Relaxed structures from a DFT study of Bi on Si's site in Si3N4 (P63/m)

They can include metastable forms and reference structures, such as a clean host or a free molecule. Learned potentials proposed many of the starting structures, and made any amorphous part.

A periodic cell (BiN96Si71, net moment 1 μB), relaxed in HSE06:
168
Lattice="0 -13.173 0 11.4082 -6.5865 0 -3.8027 6.5865 11.6245" pbc="T T T"
N 1.34 -11.224 0.608
Si 11.171 -17.082 0.684
N 8.616 -15.339 0.72
Si 5.394 -14.69 0.727
Si 10.022 -14.328 0.725
N 5.205 -12.963 0.733
N 8.977 -11.198 0.717
Si 7.39 -10.502 0.727
N -0.004 -8.783 0.72
N 4.822 -8.765 0.735
N 7.61 -8.791 0.734
Si 1.587 -8.109 0.725
Si 9.198 -8.109 0.72
Si 6.234 -7.751 0.739
N 1.4 -6.387 0.733
N 9.004 -6.386 0.709
Si 3.581 -3.913 0.747
N 1.022 -2.177 0.71
N 3.805 -2.2 0.715
Si 2.427 -1.161 0.701
N 5.159 -4.628 0.774
Si 2.183 -11.662 2.037
N 10.263 -17.504 2.102
Si 7.817 -15.851 2.171
N 6.238 -15.141 2.172
N 2.41 -13.388 2.156
N 9.982 -13.366 2.167
Si 5.175 -12.012 2.188
Si 9.831 -11.643 2.156
N 3.777 -10.973 2.188
N 6.584 -10.989 2.187
Si 4.009 -9.247 2.187
N 2.424 -8.545 2.18
N 10.047 -8.55 2.168
N 6.239 -6.784 2.177
Si 1.386 -5.442 2.185
Si 8.942 -5.43 2.154
Si 6.002 -5.072 2.207
N 0.013 -4.398 2.156
N 2.785 -4.425 2.197
N 7.574 -4.386 2.189
Si 0.216 -2.683 2.16
N 1.173 -11.123 3.257
Si -0.334 -10.422 3.546
N 8.621 -15.345 3.629
Si 5.404 -14.702 3.624
Si 9.997 -14.287 3.629
N 5.238 -12.974 3.633
N 9.026 -11.166 3.603
Si 7.442 -10.486 3.613
N 7.635 -8.771 3.631
N -0.036 -8.73 3.635
N 4.83 -8.67 3.61
Si 1.577 -8.112 3.628
Si 9.227 -8.093 3.627
Si 6.269 -7.718 3.63
N 1.419 -6.386 3.644
N 9.036 -6.366 3.622
Si 3.602 -3.937 3.643
N 1.027 -2.205 3.608
N 3.832 -2.233 3.591
Si 2.444 -1.216 3.595
N 5.177 -4.648 3.661
Si 5.327 -12.026 5.081
Bi 2.146 -11.512 5.085
N 6.732 -11.041 5.075
N 4.125 -10.847 5.089
Si 4.102 -9.159 5.09
N 2.423 -8.618 5.087
N -1.451 -6.757 5.076
N 6.249 -6.788 5.095
Si 1.389 -5.431 5.09
Si 9.005 -5.425 5.085
Si 6.032 -5.072 5.101
Si -1.579 -5.034 5.069
N 0.017 -4.387 5.08
N 2.79 -4.414 5.097
N 7.62 -4.388 5.089
Si 0.237 -2.672 5.084
Si 7.816 -2.674 5.082
N 6.23 -1.979 5.083
N -1.342 -1.946 5.084
N 2.453 -0.406 5.084
N -1.002 2.201 5.083
N 8.621 -15.345 6.533
N 5.238 -12.974 6.528
N 9.026 -11.165 6.533
Si 7.441 -10.485 6.536
N 7.634 -8.769 6.543
N -0.035 -8.732 6.524
Si 1.578 -8.113 6.546
Si 9.227 -8.092 6.542
Si -1.41 -7.702 6.523
N 1.421 -6.386 6.536
N 9.035 -6.366 6.548
N 5.178 -4.647 6.543
Si 5.404 -1.529 6.542
Si -0.333 -10.422 6.621
N 4.83 -8.669 6.57
Si 6.268 -7.716 6.559
Si 3.603 -3.937 6.551
N 1.027 -2.206 6.561
N 3.832 -2.233 6.584
Si 2.443 -1.217 6.574
N 1.174 -11.122 6.913
Si 5.174 -12.011 7.971
N 3.776 -10.972 7.987
N 6.579 -10.985 7.959
Si 4.009 -9.245 7.993
N 2.424 -8.544 7.995
N -1.421 -6.782 7.982
N 6.235 -6.781 8.014
Si 1.389 -5.443 7.996
Si -1.575 -5.059 7.973
Si 6 -5.068 8.004
N 0.014 -4.4 8.002
N 2.789 -4.426 8
N 7.574 -4.386 7.99
Si 0.216 -2.685 8.008
Si 7.817 -2.677 7.991
N -1.361 -1.964 8
N 6.237 -1.968 7.994
N 2.408 -0.215 8.013
Si -2.468 1.156 8.015
Si 2.183 1.511 8.135
N -1.145 2.253 8.063
Si 7.386 -10.499 9.417
N -0.001 -8.787 9.436
N 4.819 -8.76 9.447
N 7.607 -8.786 9.443
Si 1.587 -8.109 9.449
Si -1.381 -7.747 9.425
N 1.404 -6.386 9.45
N -2.435 -4.611 9.397
N 5.163 -4.624 9.45
Si -2.21 -1.522 9.449
Si 5.393 -1.517 9.44
N 5.201 0.21 9.426
N -2.791 4.421 9.439
Si 6.229 -7.744 9.453
Si 3.585 -3.914 9.453
N 1.024 -2.183 9.459
N 3.805 -2.201 9.461
Si 2.426 -1.162 9.466
N -2.405 0.2 9.459
Si -0.237 2.675 9.481
N 1.34 1.945 9.563
Si -1.597 -5.076 10.828
Si 5.17 -12.02 10.881
N 3.79 -10.979 10.912
N 6.563 -10.991 10.856
Si 4.008 -9.261 10.898
N 2.425 -8.554 10.899
N -1.397 -6.798 10.87
N 6.196 -6.792 10.901
Si 1.373 -5.435 10.9
Si 6.008 -5.068 10.894
N -0.008 -4.394 10.892
N 2.774 -4.414 10.903
N 7.595 -4.389 10.889
Si 0.21 -2.678 10.907
Si 7.814 -2.673 10.887
N -1.373 -1.969 10.901
N 6.231 -1.965 10.891
N 2.403 -0.215 10.921
Si -2.436 1.154 10.91
N -1.044 2.182 10.932
Si 2.203 1.506 10.97

A periodic cell (BiN96Si71, charge -3), relaxed in HSE06:
168
Lattice="0 -13.173 0 11.4082 -6.5865 0 -3.8027 6.5865 11.6245" pbc="T T T"
N 8.63 -15.377 0.73
Si 5.324 -14.723 0.73
Si 9.992 -14.32 0.733
N 5.245 -12.977 0.718
N 8.944 -11.227 0.742
N 1.436 -11.014 0.685
Si -0.209 -10.426 0.706
N 7.569 -8.818 0.741
N -0.012 -8.729 0.726
N 4.805 -8.658 0.712
Si 9.157 -8.177 0.712
Si 1.593 -8.085 0.725
Si 6.245 -7.721 0.725
N 1.389 -6.373 0.724
N 8.951 -6.415 0.726
N 5.158 -4.737 0.727
Si 3.594 -3.866 0.732
N 0.933 -2.422 0.708
N 3.883 -2.283 0.742
Bi 0.567 -0.244 0.701
Si 7.322 -10.55 0.782
N 3.781 -10.834 2.146
N 10.393 -17.581 2.151
Si 7.809 -15.847 2.187
N 6.266 -15.129 2.194
N 9.954 -13.396 2.192
Si 4.834 -12.198 2.229
Si 9.781 -11.673 2.192
Si 2.24 -11.638 2.196
N 6.491 -11.022 2.202
Si 4.028 -9.182 2.169
N 10.026 -8.587 2.174
N 2.432 -8.486 2.183
N 6.244 -6.8 2.197
Si 1.384 -5.445 2.191
Si 8.974 -5.439 2.168
Si 6.01 -5.083 2.17
N -0.03 -4.458 2.243
N 2.787 -4.454 2.196
N 7.606 -4.395 2.185
Si 0.229 -2.755 2.179
N 3.058 -13.088 2.475
Si 10.019 -14.33 3.647
N 1.362 -11.167 3.645
N 8.951 -11.21 3.64
Si -0.212 -10.494 3.625
Si 7.337 -10.528 3.602
N -0.006 -8.777 3.628
N 4.816 -8.708 3.645
Si 1.589 -8.103 3.64
Si 9.197 -8.123 3.624
Si 6.248 -7.742 3.643
N 9.029 -6.387 3.624
N 5.182 -4.642 3.633
Si 3.598 -3.913 3.621
N 1.08 -2.145 3.592
Si 2.552 -1.097 3.572
N 8.64 -15.375 3.651
Si 5.442 -14.711 3.651
N 5.363 -12.995 3.717
N 7.609 -8.798 3.651
N 1.393 -6.388 3.656
N 3.858 -2.222 3.695
Si 0.257 -2.642 5.049
Si 5.217 -12.028 5.103
Si 2.221 -11.68 5.063
N 3.818 -10.992 5.076
N 6.578 -10.96 5.111
Si 4.019 -9.272 5.077
N 2.431 -8.56 5.092
N -1.411 -6.784 5.096
N 6.22 -6.791 5.098
Si 1.377 -5.423 5.091
Si 8.996 -5.438 5.077
Si -1.591 -5.05 5.077
Si 6.018 -5.068 5.084
N 0.006 -4.366 5.08
N 2.79 -4.42 5.089
N 7.615 -4.405 5.089
Si 7.834 -2.692 5.104
N -1.351 -1.958 5.074
N 6.254 -2.008 5.12
N 2.387 -0.223 5.114
N -1.021 2.18 5.082
N 1.383 -11.2 6.53
N 8.985 -11.191 6.53
Si -0.203 -10.495 6.537
Si 7.403 -10.485 6.539
N 0.001 -8.777 6.531
N 4.82 -8.76 6.538
Si 1.592 -8.106 6.543
Si 9.214 -8.102 6.527
Si 6.228 -7.742 6.544
N 1.402 -6.379 6.543
N 9.03 -6.378 6.532
N 5.175 -4.623 6.537
Si 3.589 -3.91 6.538
N 1.028 -2.179 6.537
Si 5.403 -1.53 6.546
Si 2.427 -1.153 6.54
N 8.638 -15.358 6.553
N 5.238 -12.973 6.565
N 7.619 -8.77 6.55
Si -1.381 -7.731 6.564
N 3.808 -2.197 6.558
Si 5.194 -12.021 8.005
N 3.807 -10.981 7.992
N 6.589 -10.985 7.994
Si 4.006 -9.261 7.991
N 2.423 -8.554 7.996
N -1.44 -6.789 8.006
N 6.188 -6.789 7.992
Si 1.374 -5.434 8.003
Si -1.6 -5.064 7.99
Si 6.01 -5.063 7.993
N -0.003 -4.39 7.983
N 2.774 -4.409 7.988
N 7.605 -4.391 7.978
Si 0.213 -2.677 7.982
Si 7.827 -2.671 8.011
N -1.365 -1.958 7.98
N 6.23 -1.986 7.998
N 2.401 -0.195 7.99
Si -2.414 1.162 7.987
Si 2.207 1.527 7.991
N -1.012 2.18 7.99
Si 7.39 -10.462 9.439
N -0.021 -8.757 9.438
N 4.823 -8.773 9.435
N 7.594 -8.75 9.447
Si 6.204 -7.734 9.448
N 1.409 -6.372 9.448
N 5.147 -4.64 9.433
N -2.409 -4.483 9.402
N 3.783 -2.201 9.418
N 1.011 -2.139 9.427
Si -2.211 -1.515 9.433
Si 5.377 -1.548 9.443
Si 2.426 -1.147 9.433
N -2.393 0.201 9.425
N 1.372 1.979 9.444
Si 1.577 -8.101 9.468
Si -1.409 -7.696 9.544
Si 3.573 -3.916 9.453
N 5.235 0.193 9.455
Si -0.223 2.701 9.468
N -2.799 4.394 9.469
N -1.457 -6.634 10.844
Si -1.533 -4.962 10.842
N 7.563 -4.474 10.836
Si 5.183 -12.023 10.903
N 3.802 -10.983 10.894
N 6.558 -10.938 10.891
Si 4.002 -9.261 10.897
N 2.455 -8.532 10.888
N 6.133 -6.805 10.902
Si 1.378 -5.443 10.93
Si 5.967 -5.081 10.901
N 2.779 -4.41 10.898
N 0.053 -4.324 10.875
Si 7.77 -2.764 10.895
Si 0.226 -2.622 10.895
N 6.126 -2.126 10.873
N -1.371 -1.934 10.889
N 2.438 -0.208 10.878
Si -2.422 1.147 10.888
Si 2.203 1.512 10.904
N -1.021 2.14 10.891

A periodic cell (BiN96Si71, charge -1), relaxed in HSE06:
168
Lattice="0 -13.173 0 11.4082 -6.5865 0 -3.8027 6.5865 11.6245" pbc="T T T"
N 8.618 -15.334 0.727
Si 5.396 -14.672 0.734
Si 10.027 -14.329 0.73
N 5.18 -12.958 0.735
N 1.364 -11.216 0.723
N 8.991 -11.201 0.725
Si -0.22 -10.505 0.729
Si 7.401 -10.491 0.709
N -0.007 -8.791 0.74
N 4.829 -8.762 0.724
N 7.633 -8.778 0.735
Si 1.587 -8.127 0.739
Si 9.229 -8.095 0.678
Si 6.247 -7.74 0.705
N 1.429 -6.403 0.742
N 8.987 -6.355 0.702
N 5.152 -4.617 0.743
Si 3.579 -3.906 0.74
N 3.822 -2.193 0.719
Si 2.441 -1.166 0.741
N 1.127 -2.276 0.775
N 10.383 -17.59 2.179
Si 7.812 -15.848 2.174
N 6.235 -15.131 2.179
N 2.389 -13.38 2.183
N 10.007 -13.377 2.18
Si 5.183 -12.009 2.181
Si 2.211 -11.654 2.179
Si 9.819 -11.65 2.176
N 3.799 -10.973 2.179
N 6.59 -10.996 2.174
Si 4.022 -9.259 2.174
N 2.428 -8.569 2.189
N 10.054 -8.532 2.176
N 6.2 -6.795 2.176
Si 1.383 -5.435 2.187
Si 8.976 -5.439 2.172
Si 6.007 -5.072 2.181
N 0.002 -4.395 2.19
N 2.785 -4.419 2.195
N 7.6 -4.39 2.185
Si 0.221 -2.676 2.196
N 8.63 -15.352 3.617
Si 5.402 -14.688 3.641
Si 10.028 -14.33 3.629
N 5.206 -12.963 3.632
N 1.372 -11.207 3.629
N 8.979 -11.207 3.631
Si -0.214 -10.504 3.629
Si 7.393 -10.498 3.625
N 0.001 -8.785 3.637
N 4.826 -8.761 3.631
N 7.611 -8.784 3.634
Si 1.593 -8.108 3.637
Si 9.206 -8.111 3.62
Si 6.233 -7.741 3.625
N 1.408 -6.383 3.639
N 9.01 -6.385 3.627
N 5.179 -4.617 3.638
Si 3.594 -3.911 3.643
N 1.027 -2.178 3.65
N 3.81 -2.195 3.626
Si 2.428 -1.156 3.644
Si 5.175 -12.022 5.088
Si 2.205 -11.658 5.086
N 3.797 -10.975 5.075
N 6.582 -11.001 5.078
Si 4.014 -9.261 5.08
N 2.432 -8.549 5.088
N -1.414 -6.793 5.084
N 6.204 -6.792 5.081
Si 1.382 -5.423 5.088
Si 8.984 -5.438 5.078
Si -1.592 -5.065 5.084
Si 6.015 -5.066 5.09
N -0.003 -4.388 5.087
N 2.789 -4.41 5.094
N 7.606 -4.394 5.079
Si 0.218 -2.672 5.099
Si 7.824 -2.677 5.072
N -1.375 -1.983 5.079
N 6.251 -1.94 5.085
N 2.399 -0.207 5.092
N -1.02 2.166 5.075
N 8.732 -15.449 6.491
N 1.349 -11.204 6.523
N 8.969 -11.216 6.539
Si -0.224 -10.494 6.528
Si 7.385 -10.504 6.531
N 0.019 -8.78 6.544
N 7.598 -8.791 6.527
N 4.815 -8.747 6.531
Si 1.594 -8.086 6.534
Si 9.192 -8.128 6.526
Si -1.362 -7.753 6.527
Si 6.225 -7.742 6.531
N 1.379 -6.373 6.533
N 9.032 -6.403 6.524
N 5.189 -4.614 6.542
N 1.027 -2.176 6.548
N 3.831 -2.192 6.53
N 5.185 -12.94 6.559
Si 3.599 -3.904 6.558
Si 5.426 -1.506 6.584
Si 2.444 -1.154 6.562
N 3.713 -10.892 7.937
Si 7.896 -2.797 7.924
N 6.434 -1.936 7.881
Si 5.06 -11.923 7.975
N 6.558 -10.987 7.984
Si 3.985 -9.205 7.982
N 2.424 -8.486 7.994
N -1.454 -6.808 7.998
N 6.193 -6.808 7.985
Si 1.388 -5.418 7.99
Si -1.591 -5.06 7.993
Si 5.999 -5.081 8.003
N 2.801 -4.452 7.985
N 7.62 -4.473 7.98
N -0.006 -4.389 7.99
Si 0.21 -2.662 8.004
N -1.4 -2.002 7.978
N 2.373 -0.188 7.988
Si -2.398 1.105 7.987
Si 2.165 1.516 7.985
N -1.023 2.167 7.986
Si 7.366 -10.468 9.443
N 0.02 -8.792 9.444
N 4.808 -8.752 9.442
N 7.595 -8.772 9.445
Si 1.588 -8.07 9.445
Si -1.349 -7.774 9.445
Si 6.213 -7.736 9.443
N 1.359 -6.364 9.446
N 5.173 -4.654 9.445
N -2.443 -4.598 9.444
Si 3.605 -3.84 9.446
N 3.727 -2.225 9.445
N 0.946 -2.111 9.447
Si -2.205 -1.549 9.445
Si 2.48 -1.189 9.446
Bi 6.913 -0.517 9.444
N -2.352 0.173 9.446
N 4.997 0.417 9.443
N 1.351 1.971 9.445
Si -0.222 2.667 9.446
N -2.703 4.271 9.445
Si 5.06 -11.923 10.911
N 6.558 -10.987 10.901
N 3.713 -10.892 10.949
Si 3.984 -9.205 10.902
N 2.424 -8.485 10.896
N -1.454 -6.808 10.892
N 6.194 -6.807 10.901
Si 1.388 -5.418 10.902
Si -1.591 -5.06 10.895
Si 5.999 -5.081 10.887
N 2.801 -4.452 10.906
N 7.621 -4.473 10.912
N -0.006 -4.388 10.901
Si 0.21 -2.663 10.89
N -1.4 -2.002 10.913
N 2.372 -0.188 10.904
Si -2.397 1.106 10.903
Si 2.165 1.516 10.906
N -1.022 2.167 10.905
N 6.434 -1.937 11.005
Si -3.512 3.79 10.967

A periodic cell (BiN96Si71, charge +1), relaxed in HSE06:
168
Lattice="0 -13.173 0 11.4082 -6.5865 0 -3.8027 6.5865 11.6245" pbc="T T T"
N 1.344 -11.212 0.649
Si 11.17 -17.075 0.688
N 8.62 -15.344 0.72
Si 5.393 -14.69 0.727
Si 10.021 -14.324 0.723
N 5.203 -12.962 0.733
N 8.977 -11.196 0.72
Si 7.391 -10.498 0.723
N -0.006 -8.78 0.723
N 4.821 -8.762 0.734
N 7.607 -8.786 0.729
Si 1.586 -8.108 0.723
Si 9.198 -8.108 0.719
Si 6.232 -7.745 0.735
N 1.404 -6.387 0.733
N 9.006 -6.384 0.711
Si 3.583 -3.911 0.743
N 1.021 -2.177 0.714
N 3.803 -2.196 0.721
Si 2.423 -1.161 0.701
N 5.164 -4.618 0.758
N 10.309 -17.534 2.124
Si 2.199 -11.664 2.057
Si 7.817 -15.848 2.171
N 6.237 -15.14 2.174
N 2.401 -13.384 2.163
N 9.984 -13.367 2.17
Si 5.183 -12.012 2.184
Si 9.826 -11.644 2.161
N 3.781 -10.973 2.207
N 6.582 -10.985 2.185
Si 4.01 -9.243 2.183
N 2.418 -8.559 2.181
N 10.044 -8.552 2.169
N 6.231 -6.78 2.174
Si 1.386 -5.44 2.183
Si 8.952 -5.435 2.158
Si 6.008 -5.064 2.195
N 0.01 -4.399 2.165
N 2.785 -4.421 2.193
N 7.588 -4.385 2.182
Si 0.212 -2.685 2.161
N 1.217 -11.155 3.375
N 8.627 -15.351 3.629
Si 5.404 -14.705 3.625
Si 9.999 -14.29 3.628
N 5.228 -12.973 3.633
N 9.013 -11.175 3.611
Si 7.435 -10.48 3.612
Si -0.337 -10.424 3.572
N 7.63 -8.769 3.629
N -0.03 -8.741 3.635
N 4.829 -8.677 3.613
Si 1.576 -8.109 3.624
Si 9.223 -8.097 3.626
Si 6.268 -7.712 3.627
N 1.424 -6.388 3.644
N 9.032 -6.37 3.623
Si 3.601 -3.936 3.64
N 1.023 -2.201 3.613
N 3.824 -2.225 3.607
Si 2.435 -1.22 3.585
N 5.181 -4.635 3.65
Si 5.332 -12.041 5.08
Bi 2.196 -11.534 5.085
N 6.693 -11.013 5.077
N 4.083 -10.858 5.086
Si 4.094 -9.138 5.088
N 2.407 -8.648 5.087
N -1.441 -6.764 5.078
N 6.24 -6.784 5.091
Si 1.388 -5.431 5.089
Si 8.989 -5.435 5.084
Si 6.028 -5.066 5.096
Si -1.583 -5.04 5.073
N 0.014 -4.391 5.082
N 2.79 -4.415 5.093
N 7.617 -4.387 5.086
Si 0.228 -2.678 5.084
Si 7.818 -2.674 5.082
N -1.348 -1.952 5.084
N 6.234 -1.973 5.083
N 2.427 -0.371 5.084
N -1.01 2.191 5.083
N 8.627 -15.351 6.534
N 5.227 -12.973 6.527
N 9.012 -11.174 6.534
Si 7.434 -10.48 6.541
N 7.629 -8.768 6.541
N -0.029 -8.741 6.528
Si 1.577 -8.109 6.55
Si 9.223 -8.097 6.541
Si -1.409 -7.704 6.528
N 1.425 -6.388 6.534
N 9.032 -6.37 6.545
N 5.182 -4.634 6.542
Si 3.602 -3.936 6.548
Si 5.404 -1.532 6.541
Si -0.337 -10.424 6.595
N 4.829 -8.676 6.564
Si 6.268 -7.71 6.556
N 1.023 -2.201 6.556
N 3.824 -2.225 6.566
Si 2.435 -1.22 6.583
N 1.217 -11.155 6.794
Si 5.181 -12.012 7.976
N 3.78 -10.972 7.964
N 6.579 -10.983 7.965
Si 4.01 -9.242 7.994
N 2.418 -8.557 7.994
N -1.421 -6.782 7.985
N 6.229 -6.778 8.01
Si 1.389 -5.44 7.996
Si -1.581 -5.059 7.98
Si 6.007 -5.062 8.002
N 0.011 -4.4 8
N 2.788 -4.422 7.997
N 7.588 -4.385 7.99
Si 0.212 -2.686 8.007
Si 7.817 -2.675 7.992
N -1.364 -1.967 7.998
N 6.236 -1.967 7.992
N 2.4 -0.212 8.006
Si -2.456 1.152 8.011
N -1.099 2.225 8.042
Si 2.198 1.509 8.113
Si 7.386 -10.495 9.424
N -0.004 -8.781 9.439
N 4.819 -8.759 9.444
N 7.605 -8.783 9.443
Si -1.385 -7.741 9.431
N 1.406 -6.384 9.448
N -2.436 -4.61 9.412
N 5.168 -4.617 9.448
Si -2.211 -1.522 9.448
Si 5.393 -1.518 9.44
N 5.199 0.211 9.426
N -2.787 4.416 9.44
Si 1.586 -8.106 9.451
Si 6.229 -7.739 9.451
Si 3.587 -3.913 9.45
N 1.022 -2.181 9.456
N 3.803 -2.198 9.452
Si 2.423 -1.163 9.466
N -2.399 0.202 9.456
N 1.344 1.959 9.521
Si -0.238 2.683 9.479
Si -1.598 -5.069 10.847
Si 5.171 -12.019 10.883
N 3.79 -10.977 10.897
N 6.566 -10.992 10.865
Si 4.008 -9.259 10.897
N 2.424 -8.554 10.899
N -1.406 -6.792 10.878
N 6.194 -6.789 10.899
Si 1.375 -5.432 10.899
Si 6.008 -5.065 10.895
N -0.008 -4.392 10.902
N 2.775 -4.411 10.9
N 7.598 -4.39 10.893
Si 0.208 -2.676 10.905
Si 7.814 -2.674 10.888
N -1.376 -1.972 10.901
N 6.231 -1.964 10.89
N 2.395 -0.208 10.913
Si -2.434 1.153 10.908
Si 2.202 1.514 10.949
N -1.039 2.181 10.924

A periodic cell (BiN96Si71, net moment 1 μB), relaxed in HSE06:
168
Lattice="0 -13.173 0 11.4082 -6.5865 0 -3.8027 6.5865 11.6245" pbc="T T T"
N 7.632 -8.779 0.632
N 8.618 -15.335 0.728
Si 5.399 -14.674 0.736
Si 10.028 -14.331 0.731
N 5.192 -12.956 0.732
N 1.365 -11.217 0.723
N 8.991 -11.204 0.723
Si -0.219 -10.504 0.729
Si 7.408 -10.498 0.712
N -0.007 -8.791 0.735
N 4.828 -8.765 0.722
Si 1.586 -8.124 0.74
Si 9.244 -8.084 0.666
Si 6.236 -7.74 0.709
N 1.43 -6.401 0.742
N 8.985 -6.354 0.699
N 5.152 -4.621 0.741
Si 3.579 -3.905 0.741
N 3.824 -2.192 0.726
Si 2.442 -1.166 0.741
N 1.124 -2.272 0.771
N 10.385 -17.589 2.178
Si 7.812 -15.848 2.177
N 6.233 -15.133 2.183
N 2.395 -13.381 2.184
N 10.008 -13.378 2.18
Si 5.183 -12.008 2.181
Si 2.211 -11.655 2.179
Si 9.821 -11.654 2.179
N 3.8 -10.973 2.176
N 6.591 -10.988 2.167
Si 4.018 -9.26 2.178
N 2.428 -8.568 2.188
N 10.046 -8.536 2.165
N 6.206 -6.798 2.169
Si 1.384 -5.434 2.187
Si 8.978 -5.436 2.172
Si 6.01 -5.071 2.18
N 0.001 -4.394 2.188
N 2.785 -4.414 2.196
N 7.6 -4.39 2.183
Si 0.219 -2.676 2.191
N 8.626 -15.349 3.621
Si 5.403 -14.686 3.644
Si 10.028 -14.331 3.63
N 5.211 -12.961 3.63
N 1.372 -11.211 3.629
N 8.979 -11.208 3.63
Si -0.213 -10.504 3.629
Si 7.396 -10.499 3.624
N 0.001 -8.785 3.636
N 4.826 -8.761 3.63
N 7.611 -8.784 3.606
Si 1.593 -8.107 3.637
Si 9.206 -8.107 3.614
Si 6.231 -7.743 3.623
N 1.413 -6.381 3.64
N 9.011 -6.384 3.625
N 5.178 -4.623 3.636
Si 3.597 -3.912 3.642
N 1.023 -2.174 3.645
Si 2.426 -1.157 3.642
N 3.81 -2.195 3.653
Si 5.177 -12.019 5.086
Si 2.208 -11.657 5.085
N 3.798 -10.975 5.075
N 6.583 -10.998 5.076
Si 4.014 -9.261 5.08
N 2.433 -8.549 5.088
N -1.41 -6.793 5.084
N 6.205 -6.794 5.078
Si 1.382 -5.421 5.087
Si 8.986 -5.437 5.077
Si -1.592 -5.067 5.084
Si 6.019 -5.069 5.085
N -0.002 -4.388 5.088
N 2.789 -4.401 5.099
N 7.606 -4.394 5.081
Si 0.213 -2.672 5.091
Si 7.823 -2.677 5.074
N -1.378 -1.983 5.074
N 6.243 -1.945 5.093
N 2.405 -0.211 5.095
N -1.02 2.167 5.075
N 8.73 -15.445 6.493
N 1.35 -11.208 6.523
N 8.969 -11.217 6.539
Si -0.225 -10.492 6.526
Si 7.386 -10.503 6.529
N 0.021 -8.779 6.545
N 7.599 -8.791 6.521
N 4.817 -8.749 6.531
Si 1.597 -8.088 6.534
Si 9.191 -8.125 6.521
Si -1.36 -7.753 6.526
Si 6.225 -7.744 6.528
N 1.39 -6.37 6.535
N 9.032 -6.402 6.523
N 5.189 -4.618 6.541
N 1.025 -2.178 6.545
N 5.184 -12.939 6.558
Si 3.606 -3.912 6.553
N 3.83 -2.192 6.631
Si 5.441 -1.497 6.594
Si 2.433 -1.154 6.556
N 3.718 -10.895 7.94
Si 7.9 -2.795 7.927
N 6.435 -1.933 7.896
Si 5.067 -11.924 7.977
N 6.562 -10.988 7.984
Si 3.989 -9.206 7.982
N 2.427 -8.49 7.994
N -1.448 -6.808 7.999
N 6.192 -6.808 7.985
Si 1.375 -5.424 7.989
Si -1.596 -5.063 7.992
Si 6.012 -5.086 7.994
N 7.623 -4.471 7.982
N -0.008 -4.39 7.991
N 2.793 -4.437 7.99
Si 0.197 -2.669 7.992
N -1.4 -1.998 7.977
N 2.366 -0.189 7.989
Si -2.394 1.105 7.986
Si 2.167 1.532 7.983
N -1.022 2.168 7.986
Si 7.368 -10.464 9.442
N 0.025 -8.793 9.446
N 4.81 -8.754 9.443
N 7.596 -8.77 9.442
Si 1.593 -8.076 9.446
Si -1.342 -7.774 9.445
Si 6.213 -7.738 9.442
N 1.37 -6.365 9.446
N 5.179 -4.651 9.444
N -2.442 -4.596 9.444
Si 3.602 -3.933 9.445
N 3.72 -2.222 9.445
N 0.947 -2.125 9.445
Si -2.207 -1.545 9.443
Si 2.389 -1.135 9.445
Bi 6.943 -0.499 9.443
N -2.35 0.175 9.445
N 5.003 0.404 9.441
N 1.35 1.968 9.444
Si -0.225 2.669 9.445
N -2.698 4.274 9.444
Si 5.067 -11.924 10.907
N 6.562 -10.989 10.898
N 3.717 -10.895 10.945
Si 3.988 -9.206 10.903
N 2.426 -8.49 10.898
N -1.448 -6.808 10.891
N 6.192 -6.807 10.9
Si 1.375 -5.425 10.902
Si -1.596 -5.063 10.895
Si 6.012 -5.086 10.894
N 7.623 -4.471 10.908
N -0.008 -4.39 10.898
N 2.793 -4.438 10.9
Si 0.197 -2.669 10.898
N -1.399 -1.998 10.911
N 2.366 -0.189 10.9
Si -2.393 1.106 10.903
Si 2.167 1.532 10.906
N -1.021 2.169 10.906
N 6.435 -1.933 10.989
Si -3.507 3.792 10.962
